Relaxed structures: amorphous SiO2/HfO2 with an oxide layer of 50% Ag and 50% W

Each slab has the added oxide between SiO2 below and HfO2 above. Learned potentials melted, quenched and relaxed it. DFT then relaxed only its middle, for up to 12 steps.

A slab (Ag4Hf24O110Si24W4), relaxed in r2SCAN:
166
Lattice="10.5 0 0 0 10.5 0 0 0 30" pbc="T T F"
O 0.426 2.668 5.324
O 3.056 2.138 5.446
O 5.72 2.302 5.389
O 8.345 2.953 5.476
O 6.562 4.777 5.954
Si 6.883 3.196 6.084
Si 4.426 1.811 6.237
Si 9.728 3.36 6.184
Si 1.737 2.535 6.279
O 10.031 4.957 6.309
O 4.343 6.039 6.279
O 3.531 8.483 6.357
O 1.696 6.511 6.457
O 4.562 0.267 6.613
Si 3.181 6.99 6.859
O 1.871 3.975 7.048
Si 5.746 5.693 7.003
Si 0.891 5.282 7.149
O 1.403 1.349 7.356
O 6.633 6.939 7.491
Si 4.098 9.515 7.48
O 4.299 2.592 7.66
O 6.863 2.815 7.679
O 9.836 2.84 7.739
O 9.449 0.381 8.213
Si 0.095 1.511 8.311
O 5.412 4.876 8.364
O 5.341 8.984 8.369
Si 5.512 3.273 8.479
O 3.284 7.019 8.493
O 7.892 8.933 8.541
O 2.936 9.624 8.631
O 0.522 5.616 8.688
Si 6.588 8.017 8.695
Si 8.565 10.135 9.348
Si 2.887 8.17 9.567
O 7.498 0.755 9.791
O 0.332 2.054 9.884
O 5.823 2.756 9.964
Si 0.471 6.197 10.178
O 1.58 7.417 10.237
O 6.375 7.486 10.197
O 8.472 3.16 10.537
Si 7.187 2.124 10.57
O 9.374 9.563 10.606
O 9.704 6.932 10.821
O 3.914 8.316 10.781
Si 10.09 3.164 10.86
O 0.442 4.627 10.9
Si 5.415 8.099 11.371
Ag 2.671 4.262 11.517
Si 9.495 8.335 11.703
O 4.748 4.495 11.828
O 5.936 9.577 11.792
O 6.819 1.646 12.091
O 4.237 1.015 12.372
O 10.07 2.775 12.438
O 0.388 8.72 12.491
Si 5.767 0.469 12.57
O 5.35 7.04 12.573
O 8.295 8.182 12.693
Si 5.003 5.493 13.011
O 1.963 2.173 13.233
Si 3.096 1.033 13.521
O 2.357 10.091 13.593
Si 0.388 2.12 13.683
Ag 7.827 3.5 13.748
Si 0.785 9.666 13.72
O 10.451 0.568 13.783
Ag 7.864 6.544 13.919
O 3.751 5.516 14.091
O 6.001 0.296 14.157
O 6.116 5.128 14.227
O 3.804 1.389 14.928
O 0.067 2.937 15.016
O 0.568 8.908 15.133
O 7.317 1.954 15.621
W 5.561 1.378 15.678
O 4.934 7.441 15.69
W 4.668 5.739 15.752
O 8.685 4.572 15.946
O 5.24 3.072 16.282
Si 10.074 3.752 16.373
O 3.206 5.512 16.676
Ag 3.827 8.92 16.824
Hf 7.236 3.589 17.026
O 0.762 4.607 16.997
W 0.693 9.21 16.996
O 1.937 10.467 17.027
O 5.433 0.287 17.06
O 5.957 5.311 17.126
O 9.564 10.06 17.135
O 9.226 2.675 17.346
O 1.466 7.578 17.304
Hf 1.941 5.773 18.382
O 6.994 2.051 18.523
Hf 8.915 0.975 18.555
O 3.931 7.035 18.684
O 9.987 7.056 18.82
O 7.623 4.474 18.94
O 0.392 1.595 18.977
O 3.709 1.714 18.968
O 0.63 9.442 18.952
O 3.607 4.586 19.067
O 3.785 9.692 19.091
O 7.314 10.03 19.083
Hf 5.406 5.799 19.239
O 7.378 6.89 19.194
Hf 5.449 0.498 19.274
Hf 2.078 0.477 19.375
O 0.089 4.75 19.381
W 8.965 5.812 19.657
O 1.882 7.027 20.157
O 8.888 1.887 20.404
Hf 3.66 8.17 20.418
Hf 0.321 3.017 20.542
Hf 7.221 3.036 20.503
Hf 3.671 3.12 20.486
Hf 0.255 8.248 20.535
Hf 7.238 8.524 20.504
O 5.556 1.883 20.727
O 5.435 7.174 20.713
O 5.549 4.424 20.83
O 2.022 1.806 20.864
O 9.053 9.437 20.948
O 5.537 9.668 20.932
O 1.965 4.247 21.033
O 8.893 4.358 21.043
O 1.98 9.541 20.996
O 9.086 6.862 21.126
O 0.247 3.172 22.642
O 3.749 3.172 22.639
O 7.257 3.17 22.642
O 0.246 8.424 22.631
O 3.748 8.425 22.632
O 7.252 8.419 22.634
O 7.25 0.447 22.823
O 0.246 0.451 22.826
O 3.751 0.451 22.828
O 0.245 5.698 22.834
O 3.746 5.697 22.835
O 7.249 5.697 22.834
Hf 1.994 4.583 23.125
Hf 5.497 4.585 23.126
Hf 8.997 4.58 23.129
Hf 1.996 9.836 23.112
Hf 5.499 9.834 23.116
Hf 8.998 9.83 23.112
Hf 0.246 1.915 24.221
Hf 3.749 1.919 24.221
Hf 7.25 1.912 24.221
Hf 0.245 7.172 24.218
Hf 3.745 7.173 24.218
Hf 7.248 7.17 24.221
O 1.997 0.769 24.641
O 5.502 0.769 24.644
O 8.996 0.764 24.642
O 1.999 3.21 24.596
O 5.497 3.211 24.596
O 8.998 3.207 24.604
O 1.994 6.023 24.649
O 5.497 6.025 24.648
O 1.994 8.464 24.584
O 5.493 8.465 24.59
O 8.997 8.462 24.59
O 8.995 6.021 24.651

A slab (Ag4Hf24O110Si24W4), relaxed in r2SCAN:
166
Lattice="10.5 0 0 0 10.5 0 0 0 30" pbc="T T F"
O 8.34 2.939 5.329
O 9.342 5.638 5.568
O 2.795 9.296 5.759
O 4.373 0.968 5.917
O 0.444 3.66 5.927
O 0.24 7.899 5.892
Si 9.357 4.074 6.015
O 2.63 5.498 6.033
O 7.881 7.636 6.289
O 5.598 9.187 6.339
Si 9.432 7.019 6.436
O 2.979 3.093 6.534
O 5.832 3.13 6.457
Si 4.148 9.952 6.464
O 5.072 6.774 6.626
Si 1.552 8.604 6.632
Si 7.42 2.819 6.737
Si 1.805 4.212 6.659
Si 4.413 2.364 6.765
Si 6.339 7.835 6.903
Si 3.541 6.37 7.081
O 8.438 3.956 7.413
O 2.469 7.542 7.496
O 0.802 9.751 7.495
O 7.462 1.465 7.67
O 9.897 6.681 7.976
O 1.189 4.68 8.115
O 3.784 10.035 8.057
O 4.423 2.023 8.353
O 3.766 5.393 8.356
O 6.7 7.83 8.481
Si 0.62 0.262 8.734
O 9.77 1.144 8.721
O 1.883 1.278 8.735
Si 3.447 0.871 8.918
Si 0.252 5.694 8.976
Si 8.202 1.289 9.125
O 1.045 6.883 9.691
O 9.782 4.823 9.884
O 7.856 2.657 9.955
Si 3.993 5.44 10.023
Si 6.582 7.287 10.04
O 0.734 9.874 10.076
O 7.983 0.097 10.226
O 5.447 6.131 10.151
O 3.803 0.454 10.413
O 8.01 6.688 10.623
O 4.095 3.97 10.707
O 6.069 8.448 11.028
Si 9.109 5.591 11.147
O 2.873 6.138 11.108
Si 1.363 6.831 11.251
Si 7.734 2.999 11.544
Si 0.865 9.744 11.671
Si 8.399 0.18 11.825
O 10.45 6.214 11.866
Si 3.573 0.476 12.005
O 6.202 3.058 11.981
O 8.409 4.407 11.987
O 1.471 8.26 11.983
Si 4.628 3.36 12.129
O 9.845 10.015 12.204
O 1.983 0.224 12.308
O 8.497 1.75 12.277
O 3.898 1.973 12.468
Si 5.939 8.995 12.567
O 4.547 9.861 12.66
O 7.237 10.008 12.692
O 4.349 4.352 13.394
O 6.093 7.895 13.709
Ag 2.524 5.945 13.806
O 0.36 5.679 14.335
Ag 8.219 8.09 14.423
O 0.143 2.935 14.75
O 10.357 8.418 14.719
Ag 9.139 1.291 14.965
Si 4.284 3.871 15.029
O 3.259 2.651 15.094
O 5.786 3.539 15.493
W 10.306 4.567 15.549
O 1.765 10.37 15.492
O 8.506 4.507 15.663
Ag 5.961 6.918 15.697
O 7.747 10.259 15.694
O 3.69 5.204 15.819
W 1.016 8.822 15.95
Hf 1.657 1.941 16.108
O 2.216 7.508 16.197
O 1.392 3.973 16.564
O 5.409 0.953 16.83
Hf 7.022 3.739 17.047
O 10.398 1.597 17.098
O 0.096 5.844 17.055
W 6.909 0.082 17.212
Hf 2.261 5.619 17.314
O 6.269 5.598 17.471
O 6.177 8.906 17.534
O 0.087 8.993 17.473
O 7.747 1.823 17.61
O 2.549 1.918 17.789
O 8.754 3.999 18.31
O 5.631 3.275 18.523
O 3.594 10.156 18.528
O 3.222 4.321 18.566
Hf 4.239 1.565 18.653
O 3.862 7.007 18.735
O 8.355 10.111 18.665
Hf 9.547 2.099 18.804
Hf 5.077 5.168 18.997
O 9.068 7.319 18.973
Hf 9.943 5.392 19.093
Hf 4.846 8.878 19.145
O 1.415 5.871 19.323
W 10.083 9.168 19.332
O 5.896 0.445 19.37
O 0.194 0.303 19.508
O 0.428 3.444 19.646
O 0.968 8.323 20.058
Hf 2.318 3.71 20.334
O 6.284 5.803 20.355
O 6.487 8.687 20.426
Hf 7.449 0.063 20.517
O 3.555 2.206 20.511
Hf 2.598 7.137 20.498
Hf 7.7 7.075 20.524
O 8.671 1.642 20.641
O 3.531 5.336 20.919
O 9.133 5.58 20.905
O 3.781 8.657 20.893
O 8.997 9.029 20.912
O 2.451 0.137 22.573
O 7.702 0.136 22.563
O 2.451 3.636 22.572
O 7.703 3.635 22.562
O 2.453 7.135 22.573
O 7.704 7.135 22.562
O 4.977 0.131 22.768
O 10.229 0.131 22.764
O 4.977 3.631 22.768
O 10.23 3.632 22.763
O 4.978 7.13 22.766
O 10.231 7.133 22.761
Hf 9.116 1.881 23.047
Hf 9.116 5.382 23.047
Hf 9.117 8.881 23.047
Hf 3.864 1.882 23.059
Hf 3.864 5.381 23.059
Hf 3.865 8.881 23.058
Hf 6.453 0.13 24.149
Hf 6.453 3.63 24.149
Hf 6.453 7.13 24.148
Hf 1.199 0.13 24.155
Hf 1.199 3.631 24.155
Hf 1.199 7.131 24.155
O 2.494 1.884 24.532
O 7.746 1.884 24.52
O 2.493 5.381 24.531
O 7.746 5.383 24.518
O 2.494 8.883 24.529
O 7.745 8.883 24.517
O 0.053 1.881 24.575
O 5.307 1.88 24.581
O 0.052 5.382 24.577
O 5.306 5.381 24.58
O 0.052 8.88 24.577
O 5.306 8.88 24.58

A slab (Ag4Hf24O110Si24W4), relaxed in r2SCAN:
166
Lattice="10.5 0 0 0 10.5 0 0 0 30" pbc="T T F"
O 6.88 1.986 5.469
O 9.453 3.037 5.459
O 0.9 5.006 5.563
O 8.8 5.603 5.684
O 7.811 8.13 5.705
O 8.746 0.333 5.842
O 3.539 5.602 5.861
Si 8.409 1.913 6.045
O 6.226 5.941 5.963
O 4.389 0.881 6.122
Si 9.922 4.499 6.079
O 1.839 7.519 6.073
O 4.967 3.49 6.168
Si 2.026 5.938 6.326
Si 7.684 6.596 6.306
Si 5.539 1.998 6.392
O 10.185 8.838 6.392
O 2.057 10.131 6.374
Si 4.941 5.082 6.479
Si 8.664 9.329 6.453
Si 1.22 8.806 6.816
Si 3.386 0.126 7.163
O 8.416 2.32 7.616
O 10.035 4.465 7.708
O 3.985 9.291 7.849
O 5.978 1.661 7.938
O 1.813 5.718 7.927
O 7.998 6.759 7.92
O 8.048 9.364 7.973
O 4.933 5.23 8.082
O 3.024 1.074 8.407
O 1.264 8.725 8.438
O 1.68 3.224 8.505
Si 0.859 4.606 8.622
O 5.887 7.891 8.632
Si 7.259 2.281 8.732
Si 7.469 8.053 8.772
Si 4.512 8.521 9.15
O 10.284 0.131 9.4
Si 2.746 2.321 9.375
O 6.628 3.675 9.409
Si 5.126 4.412 9.479
O 4.064 3.204 9.602
O 3.471 7.434 9.674
Si 0.716 9.351 9.77
O 7.803 1.254 9.855
O 0.467 5.154 10.082
O 7.885 7.655 10.277
O 4.865 9.591 10.335
O 0.062 7.952 10.433
Si 9.127 0.58 10.483
O 4.696 5.435 10.731
O 2.296 1.78 10.855
O 1.789 9.741 10.88
Si 0.602 6.431 11.055
Si 3.702 6.703 11.107
O 8.927 9.662 11.218
O 9.698 1.649 11.545
Si 8.94 7.974 11.476
O 2.139 6.424 11.589
Si 2.189 0.487 11.853
O 9.774 6.517 11.984
Si 4.788 9.416 11.954
O 4.371 7.811 12.123
O 3.603 10.444 12.487
O 6.211 9.824 12.626
O 8.219 8.132 12.94
O 1.049 0.662 13.03
Si 9.968 1.306 13.134
Si 7.639 9.568 13.432
O 8.797 0.216 13.537
Ag 8.792 4.542 13.504
O 6.439 4.208 13.643
O 9.854 2.57 14.068
O 2.1 3.561 14.24
O 9.912 6.073 14.887
O 5.312 6.363 14.933
O 7.237 9.315 14.979
W 5.594 4.56 15.129
O 4.504 2.938 15.246
O 2.242 6.748 15.195
O 4.79 0.201 15.346
Ag 2.372 10.194 15.288
W 2.733 3.387 15.804
W 0.689 6.455 16.012
Ag 7.96 7.25 16.049
Ag 8.963 2.749 16.066
O 3.85 4.938 16.235
W 6.058 10.053 16.282
O 2.03 1.77 16.413
O 6.86 4.515 16.367
Hf 4.072 7.021 16.541
O 0.393 8.181 16.471
O 1.367 4.674 16.582
O 7.366 0.861 16.705
O 5.65 8.347 16.684
O 2.999 8.744 16.895
O 5.302 6.27 18.133
O 8.182 6.404 18.085
O 0.351 6.452 18.144
O 5.525 10.498 18.131
O 2.807 6.562 18.228
O 8.161 3.22 18.252
O 2.91 3.259 18.266
Hf 1.594 8.35 18.306
O 0.696 10.232 18.346
O 0.365 3.137 18.407
O 5.62 3.152 18.369
Hf 1.633 1.559 18.536
Hf 6.896 1.599 18.554
Hf 6.922 4.944 18.555
Hf 1.675 4.848 18.745
O 3.178 8.617 19.634
O 8.557 8.571 19.643
O 3.244 1.195 19.677
O 8.508 1.183 19.708
Hf 9.377 6.715 19.695
Hf 4.289 3.16 19.835
Hf 4.317 6.678 19.829
Hf 9.492 3.176 19.858
Hf 4.556 10.032 19.885
Hf 9.76 10.062 19.89
O 3.158 4.915 20.148
O 8.357 4.922 20.107
O 0.517 8.292 20.206
O 5.742 1.397 20.317
O 0.493 1.452 20.318
O 0.383 4.881 20.297
O 5.681 4.923 20.291
O 5.602 8.333 20.335
O 9.784 3.126 21.949
O 9.783 6.63 21.949
O 4.535 3.131 21.957
O 4.535 6.631 21.956
O 4.536 10.134 21.956
O 9.785 10.131 21.953
O 1.815 3.133 22.144
O 1.815 6.631 22.149
O 1.816 10.13 22.147
O 7.064 3.134 22.15
O 7.064 6.634 22.156
O 7.066 10.136 22.151
Hf 0.701 1.38 22.43
Hf 5.95 1.384 22.44
Hf 0.702 4.88 22.431
Hf 5.952 4.883 22.441
Hf 0.702 8.381 22.432
Hf 5.953 8.385 22.439
Hf 3.286 3.131 23.54
Hf 8.54 3.131 23.537
Hf 3.289 6.63 23.541
Hf 8.542 6.631 23.54
Hf 3.288 10.131 23.539
Hf 8.54 10.133 23.539
O 4.586 1.381 23.916
O 9.838 1.382 23.909
O 4.587 4.882 23.915
O 9.838 4.879 23.906
O 4.586 8.38 23.912
O 9.838 8.376 23.908
O 2.143 1.383 23.956
O 7.395 1.384 23.964
O 2.143 4.881 23.961
O 7.397 4.882 23.967
O 2.144 8.382 23.962
O 7.396 8.387 23.966

A slab (Ag4Hf24O110Si24W4), relaxed in r2SCAN:
166
Lattice="10.5 0 0 0 10.5 0 0 0 30" pbc="T T F"
O 8.882 0.385 5.207
O 0.942 1.291 5.301
O 3.593 0.827 5.435
O 0.524 9.231 5.43
O 6.196 0.616 5.52
O 0.556 6.672 5.662
Si 10.387 0.167 5.787
O 2.601 3.229 5.943
Si 2.325 1.642 6.044
O 7.774 2.646 6
Si 7.65 1.052 6.053
O 9.667 4.363 6.159
O 2.803 8.039 6.167
O 5.389 7.23 6.35
Si 1.197 8.036 6.283
Si 4.857 0.524 6.418
O 7.023 5.058 6.423
Si 0.125 5.529 6.728
Si 8.195 3.984 6.78
O 4.294 5.002 6.754
Si 5.708 5.776 7.011
Si 4.173 8.086 7.027
O 4.696 9.592 7.12
Si 2.924 4.26 7.158
O 10.269 0.291 7.398
O 1.544 5.079 7.388
O 7.701 0.554 7.605
O 2.305 1.253 7.647
O 4.858 1.587 7.676
O 9.619 6.216 7.822
O 0.794 8.129 7.88
O 8.791 8.791 8.302
Si 8.999 10.402 8.308
O 8.339 3.732 8.376
O 3.883 7.493 8.521
Si 3.509 1.893 8.553
O 3.242 3.494 8.563
O 5.988 5.991 8.599
Si 9.894 7.629 8.559
Ag 5.599 4.375 9.807
O 9.004 0.32 9.861
Si 8.801 3.567 9.891
O 3.688 1.298 10.004
Si 3.869 8.006 10.038
O 10.314 2.954 10.196
O 9.917 7.245 10.215
O 2.874 9.3 10.419
O 7.734 2.534 10.556
O 8.564 4.992 10.577
O 5.375 8.288 10.6
O 3.238 6.733 10.83
Si 3.002 0.316 11.068
Si 8.246 1.077 11.083
Si 9.007 6.35 11.29
O 1.579 1.089 11.449
O 4.201 4.154 11.451
O 6.892 0.385 11.616
Si 0.327 2.183 11.584
O 7.691 7.212 11.707
Si 3.946 5.663 11.862
Si 6.153 7.697 11.915
O 9.476 1.429 12.108
O 4.143 0.156 12.22
Ag 1.303 7.547 12.332
O 5.291 6.422 12.438
O 0.649 3.379 12.647
O 9.834 5.768 12.633
O 9.21 9.447 12.679
Si 5.721 10.481 12.681
Ag 5.191 2.835 12.78
O 2.741 5.675 12.961
O 6.02 8.913 13.011
Si 10.369 4.484 13.591
O 5.833 1.049 13.908
W 9.625 9.489 14.332
O 0.373 8.119 14.405
O 0.932 0.117 14.545
O 4.527 4.546 14.49
O 9.347 3.712 14.577
O 1.016 5.097 14.614
W 2.922 5.26 14.827
O 9.077 0.658 15.095
O 8.276 8.601 15.142
O 3.35 0.981 15.395
O 2.928 6.944 15.391
Ag 6.162 5.293 15.624
Hf 5.35 1.252 15.879
W 1.803 0.335 16.108
Hf 8.985 2.343 16.084
O 6.997 2.485 16.093
O 5.919 9.977 16.148
O 9.753 6.316 16.341
Hf 1.016 7.219 16.291
O 2.719 4.423 16.455
O 1.221 9.183 16.662
O 0.773 1.622 16.892
Hf 7.132 8.575 16.88
O 4.815 3.067 17.131
O 7.238 6.488 17.074
Si 8.694 5.774 17.397
O 8.567 4.142 17.544
O 4.309 6.12 17.564
O 2.891 0.206 17.833
O 8.48 1.589 17.953
O 1.609 6.676 18.032
O 8.627 8.901 18.003
W 3.878 4.384 18.072
Hf 6.728 2.813 18.27
O 5.712 1.059 18.387
O 5.689 8.534 18.394
O 2.565 3.325 18.716
O 5.724 4.524 18.893
O 9.195 6.154 18.904
Hf 1.646 1.512 19.067
Hf 4.475 10.128 19.108
Hf 5.276 6.733 19.328
O 0.261 0.187 19.54
O 10.48 2.689 19.657
Hf 9.067 1.111 19.821
O 3.607 5.325 19.849
O 3.671 8.159 19.929
Hf 8.896 8.164 19.859
Hf 9.572 4.428 19.993
Hf 1.77 6.787 20.015
O 3.295 1.053 20.122
O 7.725 2.961 20.107
O 7.178 6.94 20.189
O 0.295 8.011 20.261
O 7.901 9.993 20.347
O 0.74 5.174 20.495
O 5.233 10.081 21.117
O 5.193 3.062 21.357
O 5.129 6.539 21.445
O 8.612 4.822 21.778
O 8.614 1.382 21.882
O 8.561 8.19 21.927
Hf 4.106 1.362 21.994
O 2.789 3.062 22.022
Hf 4.134 4.723 21.956
O 2.7 6.661 21.975
Hf 4.145 8.367 22.043
O 2.881 10.024 22.107
Hf 7.081 3.067 22.253
Hf 7.081 6.57 22.253
Hf 7.081 10.067 22.256
O 6.191 1.317 22.878
O 0.167 3.058 22.91
O 6.193 4.818 22.871
O 0.166 6.563 22.912
O 6.191 8.317 22.88
O 0.165 10.061 22.921
Hf 9.603 1.315 23.626
Hf 9.605 4.816 23.613
Hf 9.603 8.316 23.622
O 3.244 1.313 23.799
Hf 1.917 3.063 23.846
O 3.246 4.817 23.798
Hf 1.918 6.564 23.848
O 3.248 8.316 23.809
Hf 1.918 10.061 23.851
O 8.389 3.065 23.972
O 8.387 6.56 23.968
O 8.387 10.062 23.979
O 0.878 1.316 24.695
O 0.878 4.811 24.686
O 0.877 8.31 24.693

A slab (Ag4Hf24O110Si24W4), relaxed in r2SCAN:
166
Lattice="10.5 0 0 0 10.5 0 0 0 30" pbc="T T F"
O 8.595 2.858 5.359
O 0.786 3.398 5.535
O 10.207 0.818 5.623
O 5.875 2.416 5.68
O 2.65 5.409 5.697
O 3.262 2.797 5.833
O 3.583 8.041 5.907
O 1.741 9.798 5.899
Si 10.053 2.413 5.961
O 4.184 0.282 6.119
Si 2.167 3.931 6.238
Si 7.246 3.088 6.26
O 9.866 8.601 6.317
Si 4.482 1.883 6.364
Si 0.245 10.005 6.433
O 7.181 4.684 6.542
O 5.073 6.066 6.471
Si 3.532 6.531 6.511
O 7.477 7.368 6.509
Si 3.209 9.513 6.494
Si 6.567 6.095 7.045
Si 8.673 8.107 7.341
O 10.048 2.59 7.571
O 7.49 2.323 7.669
O 2.063 4.099 7.873
O 4.572 2.184 7.953
O 2.935 6.519 8.031
O 0.291 10.341 8.023
O 3.147 9.309 8.097
O 8.343 9.506 8.136
Si 8.811 2.454 8.591
O 8.938 7.068 8.61
O 6.499 6.269 8.666
Si 2.335 5.307 8.943
Si 9.527 10.202 9.033
O 8.763 3.853 9.337
O 0.603 5.399 9.335
O 8.995 1.152 9.524
Si 4.165 2.44 9.469
Si 3.33 9.954 9.581
O 3.582 3.925 9.734
Si 7.72 6.81 9.659
O 3.32 1.075 9.805
O 4.751 9.305 9.998
Si 9.782 4.864 10.08
O 5.537 2.389 10.409
O 10.029 9.398 10.366
O 2.702 6.015 10.455
O 7.075 8.05 10.461
O 2.157 9.474 10.57
O 8.595 5.891 10.667
Si 5.981 9.115 11.009
O 6.668 0.071 11.182
Ag 5.057 4.978 11.166
Si 0.804 9.09 11.337
O 10.274 3.981 11.356
Si 6.196 1.557 11.612
O 0.963 7.535 11.749
Si 2.146 6.429 11.895
O 5.402 8.611 12.419
O 7.39 2.283 12.462
O 3.488 6.829 12.715
Si 0.038 4.471 12.84
O 0.632 9.85 12.772
O 5.202 1.51 12.942
O 1.401 5.33 12.867
O 6.122 6.129 12.981
Si 4.959 7.29 13.236
O 9.162 5.285 13.305
O 0.221 3.22 13.826
O 7.831 7.923 13.891
W 6.576 1.848 14.235
W 7.838 6.222 14.188
Si 0.93 9.894 14.367
O 8.404 2.2 14.803
O 4.791 7.653 14.791
O 2.482 9.719 14.759
O 6.554 0.236 14.858
O 0.279 0.822 14.863
Si 10.022 2.246 14.885
O 0.036 8.832 15.277
O 5.681 2.907 15.354
O 6.732 5.363 15.352
Ag 8.385 9.597 15.392
O 8.998 6.439 15.675
Hf 3.661 8.697 16.045
O 2.089 7.368 16.192
O 10.301 2.841 16.379
O 3.684 4.717 16.462
Hf 0.024 7.254 16.591
Hf 5.761 4.503 16.88
Ag 2.047 2.909 17.013
O 0.964 5.489 17.035
O 5.584 9.345 16.988
W 2.729 5.924 17.41
O 7.874 0.388 17.467
O 2.636 9.637 17.574
O 7.104 3.179 17.655
O 3.995 7.237 17.663
Ag 0.41 10.252 17.717
Hf 9.082 2.921 17.925
O 6.348 6.036 17.968
W 6.549 10.062 18.315
O 10.147 7.968 18.422
O 5.168 0.96 18.465
O 2.518 1.666 18.721
O 9.658 4.533 18.741
O 4.799 3.94 18.75
O 10.049 1.496 19.035
O 7.555 8.666 19.128
Hf 3.475 10.349 19.128
O 2.615 5.534 19.162
Hf 6.064 2.537 19.436
Hf 6.019 7.158 19.493
O 5.102 9.081 19.589
O 7.044 0.663 20.013
O 7.893 3.1 20.14
Hf 9.298 8.029 20.248
Hf 1.422 1.748 20.349
O 7.823 6.464 20.352
Hf 3.809 4.518 20.546
Hf 9.066 4.838 20.597
O 2.233 10.458 20.618
Hf 8.821 1.23 20.697
O 2.355 3.292 20.947
O 4.991 6.218 20.904
O 9.78 9.933 20.913
O 10.294 6.434 21.006
O 10.195 2.861 21.133
O 5.141 3.027 21.092
O 3.76 1.204 22.717
O 9.011 1.21 22.711
O 3.756 4.708 22.714
O 9.005 4.71 22.712
O 3.759 8.208 22.717
O 9.008 8.201 22.714
O 1.036 1.203 22.913
O 6.288 1.204 22.904
O 1.034 4.704 22.917
O 6.284 4.704 22.905
O 1.036 8.198 22.916
O 6.285 8.205 22.905
Hf 5.17 2.953 23.195
Hf 10.421 2.953 23.198
Hf 5.17 6.454 23.194
Hf 10.42 6.451 23.204
Hf 5.169 9.954 23.199
Hf 10.423 9.951 23.198
Hf 2.507 1.201 24.302
Hf 7.757 1.204 24.294
Hf 2.508 4.702 24.303
Hf 7.754 4.703 24.296
Hf 2.507 8.2 24.304
Hf 7.755 8.203 24.296
O 1.359 2.952 24.729
O 3.8 2.953 24.668
O 6.607 2.954 24.722
O 9.048 2.956 24.667
O 1.36 6.451 24.735
O 3.803 6.454 24.671
O 6.608 6.454 24.72
O 9.049 6.453 24.676
O 1.358 9.95 24.727
O 3.801 9.956 24.674
O 6.608 9.954 24.722
O 9.049 9.957 24.665
